Relaxed structures from a DFT study of the etch step (*O)2(*SiH)SiH + H(g) → (*O)(*SiH)SiH2 + *O• (H• breaking the Si-O back bond, from the Si side; O inserted in two of its back bonds) on Si(100)-(2×1), with one H on each dimer atom

They can include metastable forms and reference structures, such as a clean host or a free molecule. Learned potentials proposed many of the starting structures, and made any amorphous part.

A slab (H25O2Si56, net moment 1 μB), relaxed in r2SCAN+rVV10 with the first 32 atoms held:
83
Lattice="10.8715 0 0 0 10.8715 0 0 0 25" pbc="T T F"
H 0.806 0.806 6.005
H 6.239 0.804 6
H 1.912 1.912 6.005
H 7.35 1.914 6
H 3.524 3.524 6.005
H 8.957 3.522 6
H 4.63 4.63 6.005
H 10.068 4.632 6
H 0.804 6.239 6
H 6.242 6.242 6.005
H 7.348 7.348 6.005
H 1.914 7.35 6
H 3.522 8.957 6
H 8.959 8.959 6.005
H 4.632 10.068 6
H 10.066 10.066 6.005
Si 0 0 6.928
Si 5.436 0 6.928
Si 2.718 2.718 6.928
Si 8.154 2.718 6.928
Si 0 5.436 6.928
Si 5.436 5.436 6.928
Si 2.718 8.154 6.928
Si 8.154 8.154 6.928
Si 4.077 1.359 8.287
Si 9.513 1.359 8.287
Si 1.359 4.077 8.287
Si 6.795 4.077 8.287
Si 4.077 6.795 8.287
Si 9.513 6.795 8.287
Si 1.359 9.513 8.287
Si 6.795 9.513 8.287
Si 8.128 0.029 9.645
Si 10.861 2.737 9.644
Si 8.151 5.422 9.64
Si 2.704 5.457 9.642
Si 0.016 8.138 9.624
Si 5.417 8.166 9.65
Si 2.751 10.836 9.645
Si 5.458 2.703 9.655
Si 1.398 1.372 10.92
Si 4.102 4.111 10.943
Si 9.529 9.527 10.906
Si 9.494 4.077 11.044
Si 1.338 6.792 11.043
Si 6.785 6.797 10.957
Si 6.79 1.358 11.097
Si 4.078 9.483 11.093
Si 0.015 0.025 12.22
Si 2.763 2.735 12.247
Si 8.187 8.159 12.224
Si 5.429 5.46 12.329
Si 10.841 5.438 12.421
Si 8.17 2.731 12.478
Si 2.654 8.145 12.464
Si 5.438 10.845 12.493
Si 1.27 3.893 13.573
Si 9.612 1.302 13.714
Si 4.034 1.43 13.736
Si 9.483 6.885 13.707
Si 6.964 9.475 13.711
Si 1.286 9.619 13.714
Si 6.769 4.166 13.762
Si 3.963 6.664 13.759
O 3.146 5.541 14.659
Si 2.224 0.523 14.945
O 4.727 7.507 14.935
Si 10.397 8.676 14.939
Si 8.721 10.396 14.933
Si 0.503 2.205 14.952
Si 7.77 5.929 14.99
Si 5.213 2.972 15.061
Si 6.311 7.832 15.237
Si 3.721 4.591 15.905
H 5.879 2.285 16.209
H 2.588 0.134 16.34
H 0.12 2.618 16.334
H 8.262 5.475 16.326
H 10.781 8.29 16.329
H 8.308 10.759 16.321
H 2.548 3.99 16.585
H 6.393 8.315 16.643
H 4.437 5.45 16.885

A slab (H25O2Si56, net moment 1 μB), relaxed in r2SCAN+rVV10 with the first 32 atoms held:
83
Lattice="10.8715 0 0 0 10.8715 0 0 0 25" pbc="T T F"
H 0.806 0.806 6.005
H 6.239 0.804 6
H 1.912 1.912 6.005
H 7.35 1.914 6
H 3.524 3.524 6.005
H 8.957 3.522 6
H 4.63 4.63 6.005
H 10.068 4.632 6
H 0.804 6.239 6
H 6.242 6.242 6.005
H 7.348 7.348 6.005
H 1.914 7.35 6
H 3.522 8.957 6
H 8.959 8.959 6.005
H 4.632 10.068 6
H 10.066 10.066 6.005
Si 0 0 6.928
Si 5.436 0 6.928
Si 2.718 2.718 6.928
Si 8.154 2.718 6.928
Si 0 5.436 6.928
Si 5.436 5.436 6.928
Si 2.718 8.154 6.928
Si 8.154 8.154 6.928
Si 4.077 1.359 8.287
Si 9.513 1.359 8.287
Si 1.359 4.077 8.287
Si 6.795 4.077 8.287
Si 4.077 6.795 8.287
Si 9.513 6.795 8.287
Si 1.359 9.513 8.287
Si 6.795 9.513 8.287
Si 8.128 0.024 9.642
Si 5.457 2.695 9.642
Si 10.856 2.739 9.647
Si 8.181 5.411 9.646
Si 2.692 5.459 9.643
Si 0.024 8.125 9.641
Si 5.416 8.166 9.643
Si 2.734 10.866 9.638
Si 1.366 1.372 10.941
Si 4.066 4.07 10.915
Si 6.785 6.775 10.931
Si 9.508 9.505 10.907
Si 6.79 1.36 11.083
Si 9.524 4.076 11.085
Si 1.355 6.788 11.087
Si 4.075 9.522 11.051
Si 8.151 8.146 12.229
Si 10.864 10.865 12.221
Si 2.734 2.735 12.274
Si 5.413 5.404 12.253
Si 2.704 8.191 12.448
Si 8.153 2.725 12.475
Si 0.005 5.431 12.507
Si 5.425 10.858 12.469
Si 4.222 6.848 13.62
Si 9.568 1.265 13.699
Si 4.011 1.41 13.735
Si 6.717 4.139 13.739
Si 9.432 6.873 13.727
Si 6.884 9.452 13.711
Si 1.27 9.591 13.719
Si 1.398 3.966 13.772
Si 2.197 0.494 14.948
Si 0.458 2.16 14.949
O 2.374 4.764 14.859
Si 7.646 5.94 14.945
Si 5.972 7.665 14.925
Si 10.359 8.66 14.946
Si 8.661 10.366 14.941
Si 5.168 2.972 15.063
Si 3.419 4.248 16.032
H 5.876 2.262 16.173
H 2.568 0.106 16.341
H 0.059 2.53 16.338
H 8.01 5.579 16.347
H 5.555 8.033 16.317
H 10.742 8.285 16.338
H 8.276 10.756 16.329
H 4.328 6.242 16.594
H 2.688 3.334 16.945
O 3.863 5.496 16.983

A slab (H25O2Si56, net moment 1 μB), relaxed in r2SCAN+rVV10 with the first 32 atoms held:
83
Lattice="10.8715 0 0 0 10.8715 0 0 0 25" pbc="T T F"
H 0.806 0.806 6.005
H 6.239 0.804 6
H 1.912 1.912 6.005
H 7.35 1.914 6
H 3.524 3.524 6.005
H 8.957 3.522 6
H 4.63 4.63 6.005
H 10.068 4.632 6
H 0.804 6.239 6
H 6.242 6.242 6.005
H 7.348 7.348 6.005
H 1.914 7.35 6
H 3.522 8.957 6
H 8.959 8.959 6.005
H 4.632 10.068 6
H 10.066 10.066 6.005
Si 0 0 6.928
Si 5.436 0 6.928
Si 2.718 2.718 6.928
Si 8.154 2.718 6.928
Si 0 5.436 6.928
Si 5.436 5.436 6.928
Si 2.718 8.154 6.928
Si 8.154 8.154 6.928
Si 4.077 1.359 8.287
Si 9.513 1.359 8.287
Si 1.359 4.077 8.287
Si 6.795 4.077 8.287
Si 4.077 6.795 8.287
Si 9.513 6.795 8.287
Si 1.359 9.513 8.287
Si 6.795 9.513 8.287
Si 8.132 0.024 9.643
Si 5.477 2.683 9.633
Si 10.858 2.737 9.631
Si 8.129 5.438 9.645
Si 2.702 5.464 9.646
Si 0.022 8.145 9.634
Si 5.407 8.175 9.661
Si 2.757 10.821 9.652
Si 1.371 1.34 10.899
Si 4.106 4.071 10.892
Si 9.516 9.523 10.92
Si 9.48 4.08 11.01
Si 6.745 6.796 10.985
Si 6.801 1.353 11.092
Si 1.361 6.825 11.067
Si 4.085 9.487 11.137
Si 0.013 0.017 12.234
Si 2.754 2.699 12.181
Si 8.151 8.176 12.235
Si 5.393 5.398 12.323
Si 10.804 5.462 12.367
Si 5.439 0.014 12.515
Si 8.191 2.726 12.45
Si 2.705 8.142 12.566
Si 1.448 4.096 13.508
Si 9.674 1.373 13.717
Si 6.801 4.148 13.728
Si 3.734 6.313 13.749
Si 9.478 6.913 13.694
Si 6.932 9.492 13.737
Si 4.026 1.496 13.751
Si 1.296 9.646 13.753
O 2.537 5.213 14.074
Si 0.6 2.37 14.917
Si 7.769 5.938 14.944
Si 10.378 8.705 14.943
Si 8.724 10.449 14.934
Si 2.223 0.59 14.959
Si 5.261 3.021 15.085
Si 6.196 7.706 15.06
O 4.333 6.297 15.327
H 5.974 2.238 16.143
Si 4.314 4.874 16.246
H 0.173 2.753 16.296
H 8.206 5.501 16.303
H 10.742 8.3 16.333
H 8.327 10.812 16.326
H 2.584 0.219 16.359
H 5.871 8.119 16.452
H 2.965 4.656 16.82
H 5.267 5.167 17.347
